Relaxed structures from a DFT study of a neutral Sb atom on Si's site in H-covered Si(001)-2×1, strained by −3.0% in its plane

They can include metastable forms, forms that only their symmetry keeps from distorting, and reference structures, such as a clean host or a free molecule. Many lattices were held, and may come from another functional. Learned potentials proposed many of the starting structures, and made any amorphous part.

A slab (48 H, 1 Sb and 223 Si atoms, net moment 1 μB), relaxed in r2SCAN+rVV10 with the first 64 atoms held:
272
Lattice="14.9135 0 0 0 14.9135 0 0 0 32.5" pbc="T T F"
H 1.111 1.864 6
H 2.618 1.864 6
H 4.839 1.864 6
H 6.346 1.864 6
H 8.568 1.864 6
H 10.074 1.864 6
H 12.296 1.864 6
H 13.803 1.864 6
H 1.111 5.593 6
H 2.618 5.593 6
H 4.839 5.593 6
H 6.346 5.593 6
H 8.568 5.593 6
H 10.074 5.593 6
H 12.296 5.593 6
H 13.803 5.593 6
H 1.111 9.321 6
H 2.618 9.321 6
H 4.839 9.321 6
H 6.346 9.321 6
H 8.568 9.321 6
H 10.074 9.321 6
H 12.296 9.321 6
H 13.803 9.321 6
H 1.111 13.049 6
H 2.618 13.049 6
H 4.839 13.049 6
H 6.346 13.049 6
H 8.568 13.049 6
H 10.074 13.049 6
H 12.296 13.049 6
H 13.803 13.049 6
Si 0 1.864 6.993
Si 3.728 1.864 6.993
Si 7.457 1.864 6.993
Si 11.185 1.864 6.993
Si 0 5.593 6.993
Si 3.728 5.593 6.993
Si 7.457 5.593 6.993
Si 11.185 5.593 6.993
Si 0 9.321 6.993
Si 3.728 9.321 6.993
Si 7.457 9.321 6.993
Si 11.185 9.321 6.993
Si 0 13.049 6.993
Si 3.728 13.049 6.993
Si 7.457 13.049 6.993
Si 11.185 13.049 6.993
Si 0 0 8.38
Si 3.728 0 8.38
Si 7.457 0 8.38
Si 11.185 0 8.38
Si 0 3.728 8.38
Si 3.728 3.728 8.38
Si 7.457 3.728 8.38
Si 11.185 3.728 8.38
Si 0 7.457 8.38
Si 3.728 7.457 8.38
Si 7.457 7.457 8.38
Si 11.185 7.457 8.38
Si 0 11.185 8.38
Si 3.728 11.185 8.38
Si 7.457 11.185 8.38
Si 11.185 11.185 8.38
Si 1.865 0.001 9.761
Si 5.592 0 9.768
Si 9.322 0 9.762
Si 13.049 0 9.768
Si 1.864 3.728 9.762
Si 5.592 3.728 9.769
Si 9.321 3.728 9.762
Si 13.049 3.728 9.769
Si 1.865 7.457 9.762
Si 5.592 7.457 9.768
Si 9.322 7.457 9.762
Si 13.049 7.457 9.768
Si 1.864 11.184 9.761
Si 5.592 11.185 9.769
Si 9.321 11.185 9.762
Si 13.049 11.185 9.769
Si 1.864 1.865 11.147
Si 9.321 1.864 11.147
Si 1.864 5.592 11.146
Si 9.321 5.593 11.147
Si 1.864 9.32 11.146
Si 9.321 9.321 11.147
Si 1.864 13.049 11.141
Si 9.32 13.049 11.146
Si 5.591 1.864 11.158
Si 13.049 1.864 11.158
Si 5.591 5.593 11.158
Si 13.049 5.592 11.158
Si 5.591 9.321 11.158
Si 13.049 9.321 11.158
Si 5.59 13.049 11.158
Si 13.049 13.05 11.158
Si 0.006 1.864 12.54
Si 3.72 1.863 12.541
Si 7.462 1.864 12.538
Si 11.178 1.862 12.54
Si 0.007 5.593 12.539
Si 3.72 5.592 12.54
Si 7.462 5.594 12.538
Si 11.178 5.591 12.54
Si 0.006 9.32 12.539
Si 3.72 9.32 12.541
Si 7.462 9.322 12.539
Si 11.178 9.32 12.54
Si 3.717 13.049 12.537
Si 11.177 13.049 12.539
Si 0.009 13.051 12.535
Si 7.462 13.05 12.538
Si 0.013 -0.001 13.926
Si 7.465 0 13.926
Si 11.173 -0.001 13.927
Si 0.009 3.729 13.927
Si 3.712 3.728 13.927
Si 7.463 3.729 13.924
Si 11.172 3.726 13.926
Si 0.011 7.456 13.928
Si 3.713 7.456 13.928
Si 7.464 7.458 13.925
Si 11.174 7.456 13.926
Si 0.014 11.187 13.923
Si 3.71 11.186 13.925
Si 7.464 11.186 13.926
Si 11.172 11.185 13.926
Si 3.709 14.911 13.926
Si 1.861 0.002 15.342
Si 1.861 3.728 15.339
Si 5.589 3.728 15.291
Si 9.317 3.725 15.332
Si 13.047 3.726 15.291
Si 1.862 7.456 15.341
Si 5.589 7.457 15.292
Si 9.319 7.459 15.332
Si 13.049 7.456 15.292
Si 1.862 11.184 15.34
Si 5.586 11.19 15.287
Si 9.318 11.187 15.335
Si 13.052 11.189 15.285
Si 5.586 14.908 15.287
Si 9.319 14.912 15.335
Si 13.051 14.907 15.289
Si 1.862 1.867 16.739
Si 5.579 1.859 16.663
Si 9.317 1.864 16.731
Si 13.058 1.857 16.664
Si 1.863 5.591 16.737
Si 5.586 5.592 16.672
Si 9.319 5.592 16.725
Si 13.052 5.59 16.672
Si 1.862 9.319 16.738
Si 5.58 9.327 16.664
Si 9.32 9.321 16.731
Si 13.059 9.326 16.663
Si 1.862 13.049 16.735
Si 5.587 13.049 16.674
Si 9.319 13.049 16.735
Si 13.051 13.047 16.673
Si 7.411 1.845 18.076
Si 3.758 1.867 18.098
Si 11.223 1.85 18.076
Si 14.879 1.861 18.097
Si 3.758 5.595 18.098
Si 7.426 5.588 18.083
Si 11.212 5.595 18.083
Si 14.88 5.589 18.097
Si 3.757 9.323 18.097
Si 7.414 9.335 18.075
Si 11.226 9.339 18.075
Si 14.879 9.318 18.097
Si 7.422 13.046 18.09
Si 14.881 13.045 18.094
Si 3.756 13.052 18.095
Si 11.216 13.051 18.09
Si 3.769 0.002 19.485
Si 11.234 -0.001 19.482
Si 3.774 3.733 19.488
Si 7.371 3.713 19.454
Si 11.27 3.72 19.453
Si 14.867 3.726 19.487
Si 3.771 7.458 19.487
Si 7.369 7.465 19.452
Si 11.268 7.471 19.454
Si 14.865 7.451 19.487
Si 3.771 11.188 19.484
Si 7.404 11.185 19.482
Si 11.234 11.19 19.482
Si 14.869 11.182 19.483
Si 7.404 14.907 19.482
Si 14.868 14.909 19.483
Si 9.321 3.563 20.667
Si 9.317 7.621 20.666
Si 1.864 3.724 20.787
Si 1.861 7.458 20.788
Si 1.862 11.184 20.786
Si 9.319 11.203 20.775
Si 1.861 14.912 20.788
Si 9.319 14.892 20.775
Si 5.589 3.724 20.973
Si 13.051 3.723 20.971
Si 5.588 7.461 20.971
Si 13.05 7.459 20.973
Si 5.588 11.189 20.957
Si 13.051 11.187 20.956
Si 5.588 14.91 20.958
Si 13.051 14.908 20.958
Si 1.862 1.861 22.146
Si 1.863 5.59 22.138
Si 1.861 9.322 22.146
Si 1.86 13.047 22.145
Si 9.318 13.048 22.149
Si 9.319 1.819 22.158
Sb 9.319 5.592 22.159
Si 9.317 9.363 22.159
Si 5.581 1.856 22.382
Si 13.056 1.856 22.381
Si 5.566 5.594 22.392
Si 13.072 5.589 22.393
Si 5.581 9.328 22.381
Si 13.055 9.328 22.381
Si 5.585 13.049 22.381
Si 13.052 13.047 22.38
Si 0.095 1.863 23.663
Si 3.628 1.857 23.662
Si 7.539 1.857 23.657
Si 11.099 1.851 23.655
Si 0.111 5.593 23.665
Si 3.614 5.589 23.665
Si 0.094 9.324 23.663
Si 3.628 9.321 23.661
Si 7.537 9.332 23.657
Si 11.098 9.326 23.656
Si 0.092 13.049 23.66
Si 3.63 13.046 23.658
Si 11.094 13.044 23.653
Si 7.542 13.052 23.655
Si 7.409 5.596 23.845
Si 11.229 5.587 23.845
Si 0.667 3.724 24.929
Si 3.058 3.72 24.929
Si 0.667 7.461 24.929
Si 3.058 7.459 24.927
Si 0.666 11.188 24.927
Si 3.057 11.185 24.926
Si 8.122 11.193 24.924
Si 10.513 11.186 24.924
Si 0.665 14.911 24.927
Si 3.057 14.907 24.926
Si 8.125 14.91 24.925
Si 10.517 14.904 24.923
Si 8.12 3.686 24.972
Si 10.519 3.679 24.974
Si 8.12 7.503 24.974
Si 10.519 7.496 24.973
H 0.083 0.001 26.301
H 7.544 0.009 26.299
H 11.099 -0.001 26.297
H 0.083 3.733 26.302
H 3.643 3.725 26.301
H 0.083 7.457 26.302
H 3.643 7.451 26.3
H 0.084 11.187 26.301
H 3.64 11.182 26.299
H 7.541 11.183 26.298
H 11.095 11.174 26.297
H 3.639 14.907 26.3
H 7.571 3.627 26.358
H 11.068 3.618 26.36
H 7.572 7.564 26.36
H 11.069 7.556 26.359

A slab (48 H, 1 Sb and 223 Si atoms, net moment 1 μB), relaxed in r2SCAN+rVV10 with the first 64 atoms held:
272
Lattice="14.9135 0 0 0 14.9135 0 0 0 32.5" pbc="T T F"
H 1.111 1.864 6
H 2.618 1.864 6
H 4.839 1.864 6
H 6.346 1.864 6
H 8.568 1.864 6
H 10.074 1.864 6
H 12.296 1.864 6
H 13.803 1.864 6
H 1.111 5.593 6
H 2.618 5.593 6
H 4.839 5.593 6
H 6.346 5.593 6
H 8.568 5.593 6
H 10.074 5.593 6
H 12.296 5.593 6
H 13.803 5.593 6
H 1.111 9.321 6
H 2.618 9.321 6
H 4.839 9.321 6
H 6.346 9.321 6
H 8.568 9.321 6
H 10.074 9.321 6
H 12.296 9.321 6
H 13.803 9.321 6
H 1.111 13.049 6
H 2.618 13.049 6
H 4.839 13.049 6
H 6.346 13.049 6
H 8.568 13.049 6
H 10.074 13.049 6
H 12.296 13.049 6
H 13.803 13.049 6
Si 0 1.864 6.993
Si 3.728 1.864 6.993
Si 7.457 1.864 6.993
Si 11.185 1.864 6.993
Si 0 5.593 6.993
Si 3.728 5.593 6.993
Si 7.457 5.593 6.993
Si 11.185 5.593 6.993
Si 0 9.321 6.993
Si 3.728 9.321 6.993
Si 7.457 9.321 6.993
Si 11.185 9.321 6.993
Si 0 13.049 6.993
Si 3.728 13.049 6.993
Si 7.457 13.049 6.993
Si 11.185 13.049 6.993
Si 0 0 8.38
Si 3.728 0 8.38
Si 7.457 0 8.38
Si 11.185 0 8.38
Si 0 3.728 8.38
Si 3.728 3.728 8.38
Si 7.457 3.728 8.38
Si 11.185 3.728 8.38
Si 0 7.457 8.38
Si 3.728 7.457 8.38
Si 7.457 7.457 8.38
Si 11.185 7.457 8.38
Si 0 11.185 8.38
Si 3.728 11.185 8.38
Si 7.457 11.185 8.38
Si 11.185 11.185 8.38
Si 1.865 0.001 9.762
Si 5.592 0 9.767
Si 9.322 0 9.762
Si 13.048 0 9.764
Si 1.864 3.728 9.762
Si 5.592 3.727 9.768
Si 9.321 3.727 9.763
Si 13.049 3.728 9.768
Si 1.865 7.457 9.762
Si 5.592 7.457 9.768
Si 9.322 7.456 9.763
Si 13.048 7.457 9.768
Si 1.864 11.187 9.763
Si 5.592 11.186 9.768
Si 9.321 11.186 9.763
Si 13.049 11.186 9.768
Si 1.865 1.864 11.148
Si 9.322 1.863 11.147
Si 1.864 5.592 11.146
Si 9.322 5.592 11.147
Si 1.863 9.322 11.147
Si 9.321 9.321 11.147
Si 9.321 13.05 11.148
Si 1.864 13.051 11.148
Si 5.592 1.863 11.158
Si 13.049 1.861 11.155
Si 5.592 5.592 11.157
Si 13.049 5.593 11.157
Si 5.591 9.321 11.157
Si 13.048 9.321 11.157
Si 5.592 13.051 11.158
Si 13.048 13.053 11.155
Si 0.004 1.861 12.538
Si 3.723 1.861 12.54
Si 7.463 1.861 12.539
Si 11.181 1.859 12.538
Si 0.005 5.593 12.539
Si 3.721 5.591 12.539
Si 7.463 5.592 12.538
Si 11.179 5.591 12.541
Si 0.004 9.322 12.539
Si 3.72 9.322 12.539
Si 7.462 9.322 12.538
Si 11.178 9.32 12.54
Si 0.004 13.055 12.538
Si 3.722 13.052 12.541
Si 7.462 13.052 12.539
Si 11.18 13.053 12.539
Si 0.011 0.001 13.931
Si 3.717 0 13.932
Si 7.466 0 13.931
Si 11.173 -0.001 13.932
Si 0.004 3.725 13.921
Si 3.715 3.726 13.924
Si 7.467 3.727 13.924
Si 11.179 3.722 13.921
Si 0.008 7.458 13.926
Si 3.712 7.457 13.923
Si 7.467 7.457 13.923
Si 11.175 7.456 13.927
Si 0.002 11.19 13.921
Si 3.713 11.187 13.924
Si 7.464 11.187 13.923
Si 11.176 11.188 13.921
Si 1.865 0.001 15.342
Si 5.592 0 15.299
Si 13.048 0 15.297
Si 1.857 3.718 15.325
Si 5.591 3.722 15.29
Si 9.326 3.715 15.325
Si 13.048 3.727 15.295
Si 1.862 7.457 15.335
Si 5.589 7.457 15.286
Si 9.318 7.455 15.334
Si 13.048 7.457 15.297
Si 1.855 11.197 15.326
Si 5.589 11.191 15.29
Si 9.322 11.195 15.325
Si 13.045 11.187 15.295
Si 9.318 14.912 15.341
Si 1.864 1.866 16.738
Si 5.591 1.865 16.68
Si 9.319 1.863 16.738
Si 13.048 1.864 16.677
Si 1.846 5.581 16.717
Si 5.59 5.592 16.663
Si 9.335 5.579 16.715
Si 13.047 5.592 16.676
Si 1.844 9.334 16.717
Si 5.589 9.321 16.663
Si 9.333 9.331 16.716
Si 13.046 9.322 16.676
Si 1.862 13.05 16.738
Si 5.589 13.048 16.68
Si 9.317 13.046 16.738
Si 13.046 13.049 16.677
Si 3.759 1.865 18.1
Si 7.424 1.858 18.099
Si 11.214 1.864 18.095
Si 14.882 1.863 18.094
Si 7.436 5.548 18.061
Si 3.745 5.555 18.063
Si 11.214 5.591 18.095
Si 14.88 5.588 18.096
Si 11.212 9.324 18.095
Si 14.878 9.323 18.096
Si 3.744 9.366 18.062
Si 7.434 9.357 18.062
Si 7.421 13.048 18.099
Si 14.88 13.048 18.094
Si 3.757 13.055 18.1
Si 11.212 13.05 18.094
Si 3.614 7.462 19.362
Si 7.563 7.451 19.363
Si 3.772 0.003 19.494
Si 11.226 0.001 19.482
Si 3.768 3.726 19.497
Si 7.416 3.718 19.496
Si 11.233 3.728 19.483
Si 14.865 3.726 19.485
Si 11.241 7.457 19.481
Si 14.851 7.455 19.481
Si 3.764 11.195 19.497
Si 7.413 11.187 19.497
Si 11.23 11.187 19.484
Si 14.862 11.185 19.484
Si 7.408 14.91 19.493
Si 14.868 14.912 19.481
Si 1.859 0.001 20.789
Si 9.32 -0.001 20.789
Si 1.856 3.724 20.791
Si 9.327 3.721 20.79
Si 1.825 7.459 20.81
Si 9.353 7.453 20.81
Si 1.853 11.192 20.791
Si 9.324 11.19 20.79
Si 13.048 0 20.948
Si 5.59 -0.001 20.971
Si 5.592 3.69 20.967
Si 13.048 3.728 20.96
Sb 5.588 7.456 20.981
Si 13.046 7.456 20.962
Si 5.589 11.223 20.967
Si 13.046 11.185 20.959
Si 1.858 1.862 22.152
Si 9.321 1.86 22.151
Si 1.864 5.583 22.154
Si 9.32 5.578 22.154
Si 1.86 9.334 22.155
Si 9.316 9.33 22.152
Si 1.857 13.053 22.152
Si 9.319 13.05 22.151
Si 5.59 1.847 22.406
Si 13.047 1.858 22.369
Si 13.047 5.592 22.378
Si 13.046 9.32 22.377
Si 5.588 13.066 22.407
Si 13.046 13.054 22.369
Si 5.592 5.428 22.531
Si 5.588 9.485 22.531
Si 0.081 1.861 23.655
Si 3.622 1.861 23.67
Si 7.557 1.863 23.671
Si 11.1 1.855 23.652
Si 0.087 5.594 23.662
Si 3.595 5.569 23.714
Si 7.588 5.571 23.714
Si 11.096 5.587 23.664
Si 0.084 9.325 23.664
Si 3.591 9.342 23.714
Si 7.586 9.343 23.713
Si 11.092 9.319 23.661
Si 3.62 13.049 23.671
Si 0.079 13.058 23.655
Si 7.556 13.052 23.671
Si 11.098 13.051 23.652
Si 0.653 0.002 24.927
Si 3.045 -0.001 24.934
Si 8.136 0 24.933
Si 0.63 3.721 24.93
Si 10.551 3.714 24.931
Si 0.656 7.459 24.93
Si 10.525 7.454 24.929
Si 0.627 11.198 24.932
Si 10.549 11.192 24.929
Si 10.527 14.91 24.924
Si 3.018 3.699 24.962
Si 8.164 3.701 24.962
Si 3.049 7.456 24.957
Si 8.131 7.457 24.957
Si 3.014 11.212 24.963
Si 8.162 11.213 24.961
H 0.067 0.004 26.299
H 7.558 0.002 26.309
H 0.031 3.727 26.297
H 3.598 3.698 26.336
H 7.584 3.702 26.337
H 11.151 3.713 26.297
H 0.072 7.459 26.303
H 3.624 7.455 26.333
H 7.556 7.459 26.333
H 11.109 7.455 26.301
H 0.028 11.197 26.298
H 3.595 11.21 26.337
H 7.582 11.213 26.336
H 11.15 11.187 26.295
H 3.624 14.911 26.308
H 11.115 14.908 26.296

A slab (48 H, 1 Sb and 223 Si atoms, net moment 1 μB), relaxed in r2SCAN+rVV10 with the first 64 atoms held:
272
Lattice="14.9135 0 0 0 14.9135 0 0 0 32.5" pbc="T T F"
H 1.111 1.864 6
H 2.618 1.864 6
H 4.839 1.864 6
H 6.346 1.864 6
H 8.568 1.864 6
H 10.074 1.864 6
H 12.296 1.864 6
H 13.803 1.864 6
H 1.111 5.593 6
H 2.618 5.593 6
H 4.839 5.593 6
H 6.346 5.593 6
H 8.568 5.593 6
H 10.074 5.593 6
H 12.296 5.593 6
H 13.803 5.593 6
H 1.111 9.321 6
H 2.618 9.321 6
H 4.839 9.321 6
H 6.346 9.321 6
H 8.568 9.321 6
H 10.074 9.321 6
H 12.296 9.321 6
H 13.803 9.321 6
H 1.111 13.049 6
H 2.618 13.049 6
H 4.839 13.049 6
H 6.346 13.049 6
H 8.568 13.049 6
H 10.074 13.049 6
H 12.296 13.049 6
H 13.803 13.049 6
Si 0 1.864 6.993
Si 3.728 1.864 6.993
Si 7.457 1.864 6.993
Si 11.185 1.864 6.993
Si 0 5.593 6.993
Si 3.728 5.593 6.993
Si 7.457 5.593 6.993
Si 11.185 5.593 6.993
Si 0 9.321 6.993
Si 3.728 9.321 6.993
Si 7.457 9.321 6.993
Si 11.185 9.321 6.993
Si 0 13.049 6.993
Si 3.728 13.049 6.993
Si 7.457 13.049 6.993
Si 11.185 13.049 6.993
Si 0 0 8.38
Si 3.728 0 8.38
Si 7.457 0 8.38
Si 11.185 0 8.38
Si 0 3.728 8.38
Si 3.728 3.728 8.38
Si 7.457 3.728 8.38
Si 11.185 3.728 8.38
Si 0 7.457 8.38
Si 3.728 7.457 8.38
Si 7.457 7.457 8.38
Si 11.185 7.457 8.38
Si 0 11.185 8.38
Si 3.728 11.185 8.38
Si 7.457 11.185 8.38
Si 11.185 11.185 8.38
Si 1.865 0 9.759
Si 5.592 0.001 9.768
Si 9.322 0 9.762
Si 13.048 -0.001 9.768
Si 1.864 3.728 9.762
Si 5.592 3.728 9.769
Si 9.321 3.728 9.763
Si 13.049 3.727 9.769
Si 1.865 7.457 9.762
Si 5.592 7.457 9.768
Si 9.322 7.457 9.762
Si 13.049 7.456 9.768
Si 1.864 11.186 9.762
Si 5.592 11.187 9.768
Si 9.321 11.186 9.763
Si 13.049 11.185 9.769
Si 1.864 1.862 11.144
Si 9.322 1.863 11.147
Si 1.865 5.593 11.146
Si 9.322 5.592 11.147
Si 1.864 9.321 11.146
Si 9.321 9.321 11.147
Si 1.865 13.052 11.144
Si 9.321 13.05 11.147
Si 5.592 1.864 11.159
Si 13.049 1.863 11.159
Si 5.591 5.593 11.158
Si 13.049 5.592 11.158
Si 5.591 9.322 11.158
Si 13.049 9.321 11.158
Si 13.048 13.049 11.158
Si 5.592 13.051 11.158
Si 0.008 1.86 12.537
Si 3.72 1.86 12.538
Si 7.464 1.864 12.54
Si 11.178 1.861 12.541
Si 0.007 5.593 12.538
Si 3.721 5.592 12.54
Si 7.462 5.594 12.538
Si 11.179 5.59 12.54
Si 0.007 9.321 12.539
Si 3.721 9.321 12.54
Si 7.462 9.323 12.538
Si 11.178 9.321 12.54
Si 0.008 13.054 12.537
Si 3.72 13.053 12.538
Si 7.463 13.053 12.539
Si 11.178 13.05 12.541
Si 0.01 0 13.93
Si 3.717 0 13.93
Si 7.467 0.002 13.93
Si 11.174 -0.001 13.931
Si 0.017 3.725 13.92
Si 3.709 3.724 13.921
Si 7.467 3.729 13.925
Si 11.173 3.726 13.927
Si 0.011 7.457 13.926
Si 3.713 7.457 13.927
Si 7.463 7.459 13.924
Si 11.176 7.456 13.925
Si 0.015 11.19 13.921
Si 3.709 11.189 13.922
Si 7.465 11.188 13.925
Si 11.171 11.185 13.926
Si 1.863 0 15.339
Si 5.592 0.001 15.297
Si 9.32 0.001 15.34
Si 13.049 0 15.297
Si 1.863 3.726 15.339
Si 5.585 3.719 15.282
Si 9.32 3.725 15.336
Si 13.056 3.717 15.282
Si 1.862 7.457 15.34
Si 5.59 7.459 15.292
Si 9.319 7.458 15.329
Si 13.049 7.457 15.293
Si 1.861 11.188 15.338
Si 5.584 11.197 15.283
Si 9.318 11.19 15.336
Si 13.053 11.196 15.283
Si 1.863 1.863 16.737
Si 5.589 1.866 16.677
Si 9.319 1.865 16.739
Si 13.051 1.864 16.677
Si 1.864 5.591 16.735
Si 5.574 5.582 16.657
Si 9.32 5.597 16.727
Si 13.067 5.58 16.657
Si 1.861 9.323 16.735
Si 5.573 9.335 16.658
Si 9.318 9.319 16.727
Si 13.065 9.333 16.657
Si 13.049 13.049 16.678
Si 1.862 13.05 16.738
Si 5.588 13.051 16.678
Si 9.318 13.05 16.739
Si 3.758 1.865 18.097
Si 7.423 1.863 18.095
Si 11.216 1.864 18.095
Si 14.882 1.861 18.097
Si 3.757 5.592 18.096
Si 7.41 5.558 18.064
Si 11.23 5.56 18.064
Si 14.884 5.586 18.096
Si 3.755 9.329 18.096
Si 14.882 9.324 18.097
Si 7.409 9.357 18.065
Si 11.229 9.359 18.064
Si 14.881 13.049 18.097
Si 3.756 13.055 18.097
Si 7.422 13.052 18.096
Si 11.214 13.056 18.096
Si 7.234 7.457 19.375
Si 11.403 7.46 19.375
Si 3.773 0.004 19.489
Si 7.407 0.001 19.489
Si 11.233 0.003 19.489
Si 3.772 3.729 19.485
Si 7.401 3.723 19.491
Si 11.242 3.726 19.49
Si 14.872 3.724 19.485
Si 3.757 7.461 19.481
Si 14.881 7.454 19.48
Si 3.768 11.191 19.486
Si 7.397 11.192 19.492
Si 11.239 11.194 19.491
Si 14.868 11.186 19.486
Si 14.867 14.912 19.487
Si 1.863 0.001 20.788
Si 9.32 0.003 20.784
Si 1.865 3.726 20.788
Si 9.322 3.69 20.775
Si 1.862 7.458 20.792
Sb 9.319 7.459 20.787
Si 1.861 11.189 20.789
Si 9.318 11.228 20.775
Si 5.591 0.002 20.966
Si 13.05 0.001 20.964
Si 5.586 3.723 20.965
Si 13.057 3.722 20.964
Si 5.549 7.46 20.986
Si 13.089 7.457 20.986
Si 5.582 11.194 20.966
Si 13.054 11.193 20.965
Si 1.863 1.864 22.147
Si 1.864 5.59 22.143
Si 1.861 9.324 22.144
Si 1.86 13.052 22.147
Si 9.321 1.849 22.157
Si 9.319 13.069 22.156
Si 9.324 5.432 22.271
Si 9.319 9.485 22.271
Si 5.589 1.864 22.388
Si 13.052 1.862 22.387
Si 5.586 5.581 22.389
Si 13.056 5.579 22.389
Si 5.584 9.336 22.39
Si 13.055 9.335 22.388
Si 5.587 13.054 22.389
Si 13.049 13.053 22.387
Si 0.095 1.865 23.662
Si 3.631 1.862 23.661
Si 7.547 1.866 23.665
Si 11.095 1.861 23.664
Si 0.1 5.592 23.663
Si 3.628 5.59 23.662
Si 7.515 5.575 23.716
Si 11.13 5.571 23.719
Si 0.098 9.325 23.664
Si 3.625 9.323 23.663
Si 7.513 9.348 23.718
Si 11.127 9.343 23.717
Si 3.629 13.05 23.661
Si 0.092 13.053 23.662
Si 7.545 13.058 23.665
Si 11.092 13.051 23.664
Si 0.667 0.002 24.929
Si 3.058 -0.001 24.927
Si 8.125 0.005 24.931
Si 10.517 0 24.93
Si 0.669 3.727 24.929
Si 3.06 3.724 24.928
Si 0.667 7.458 24.927
Si 3.058 7.456 24.925
Si 8.125 7.461 24.936
Si 10.516 7.457 24.936
Si 0.666 11.19 24.928
Si 3.056 11.188 24.929
Si 8.123 3.708 24.966
Si 10.522 3.703 24.967
Si 8.121 11.216 24.966
Si 10.52 11.21 24.967
H 0.085 0.004 26.303
H 7.544 0.006 26.305
H 0.086 3.733 26.302
H 3.645 3.727 26.301
H 7.551 3.682 26.343
H 11.095 3.672 26.344
H 0.084 7.458 26.3
H 3.642 7.456 26.298
H 7.561 7.462 26.317
H 11.082 7.459 26.316
H 0.083 11.187 26.302
H 3.64 11.183 26.302
H 7.549 11.245 26.344
H 11.094 11.236 26.343
H 3.642 14.911 26.3
H 11.1 14.911 26.303
